Relaxed point defects in ZnTeAlSb (Pmm2)

Each is one defect in a periodic cell, named by the atoms that it adds and removes. Nearby atoms may have rearranged, and its site needn't be the most stable one. Unless it was free, the lattice is the bulk crystal's, which may come from another functional.

Zn in place of one Al atom (Al23Sb24Te24Zn25, charge -1), relaxed in r2SCAN:
96
Lattice="-8.7441 0 12.2281 -8.7441 0 -12.2281 -8.7441 -13.0549 0" pbc="T T T"
Te -13.119 -6.534 -10.667
Zn -15.305 -10.875 -9.053
Al -10.936 -6.532 -9.061
Al -10.925 -2.167 -9.061
Al -15.303 -6.541 -9.034
Sb -19.669 -13.044 -7.576
Sb -15.302 -13.029 -7.602
Sb -15.305 -8.723 -7.6
Sb -10.931 -4.349 -7.576
Zn -17.461 -8.682 -6.209
Zn -13.147 -8.682 -6.212
Zn -8.743 -4.354 -6.187
Zn -13.12 -4.348 -6.187
Zn -8.714 -0.017 -6.213
Te -17.484 -10.88 -4.575
Te -13.123 -10.876 -4.573
Te -17.49 -6.515 -4.555
Te -13.116 -6.518 -4.554
Te -8.745 -6.531 -4.555
Te -13.116 -2.17 -4.555
Te -8.744 -2.183 -4.557
Al -19.658 -10.878 -2.956
Al -15.303 -10.877 -2.964
Al -10.947 -10.878 -2.957
Al -6.558 -2.178 -2.95
Al -19.668 -6.522 -2.946
Al -15.303 -6.522 -2.949
Al -10.936 -6.522 -2.948
Al -6.559 -6.535 -2.939
Al -15.302 -2.166 -2.94
Al -10.923 -2.178 -2.95
Sb -15.3 -13.052 -1.466
Sb -19.68 -8.7 -1.465
Sb -15.306 -8.704 -1.465
Sb -10.933 -8.7 -1.467
Sb -6.561 -4.352 -1.454
Sb -15.303 -4.348 -1.454
Sb -10.931 -4.35 -1.451
Sb -10.929 -0.002 -1.468
Sb -2.181 -0.001 -1.467
Sb -24.045 -13.052 -1.44
Zn -17.487 -13.051 -0.076
Zn -21.845 -13.02 -0.054
Zn -13.112 -13.048 -0.078
Zn -17.493 -8.711 -0.075
Zn -13.118 -8.708 -0.076
Zn -8.759 -8.737 -0.055
Zn -8.745 -4.359 -0.061
Zn -4.375 -4.358 -0.06
Zn -17.487 -4.344 -0.06
Zn -13.116 -4.342 -0.06
Zn -8.753 -13.019 -0.048
Zn -21.854 -8.74 -0.049
Te -21.851 -10.882 1.556
Te -17.485 -10.881 1.56
Te -13.124 -10.88 1.559
Te -8.755 -10.876 1.556
Te -17.49 -6.533 1.557
Te -13.116 -6.531 1.556
Te -8.742 -6.534 1.559
Te -17.486 -2.169 1.563
Te -13.12 -2.166 1.56
Te -8.746 -2.171 1.558
Te -4.371 -2.168 1.556
Al -19.704 -10.878 3.134
Al -10.903 -10.878 3.132
Al -15.304 -10.878 3.161
Al -15.303 -6.536 3.165
Al -10.925 -6.532 3.166
Al -15.303 -2.159 3.197
Al -10.937 -2.167 3.166
Al -6.558 -2.164 3.164
Sb -15.303 -4.363 4.65
Sb -6.558 -4.339 4.648
Sb -19.682 -13.046 4.651
Sb -15.304 -13.048 4.659
Sb -19.681 -8.71 4.652
Sb -15.302 -8.707 4.659
Sb -10.925 -8.71 4.65
Sb -10.931 -4.349 4.652
Zn -13.11 -13.048 6.038
Zn -17.496 -8.709 6.039
Zn -13.108 -8.702 6.038
Zn -13.119 -4.356 6.042
Zn -8.742 -4.345 6.04
Zn -13.146 -0.018 6.018
Zn -8.753 0.001 6.037
Te -17.489 -10.882 7.677
Te -13.116 -10.876 7.678
Te -13.116 -6.53 7.676
Te -13.116 -2.184 7.672
Te -8.745 -2.17 7.674
Al -15.303 -10.879 9.292
Al -10.937 -2.178 9.28
Sb -15.305 -8.705 10.785
Sb -10.931 -4.349 10.78
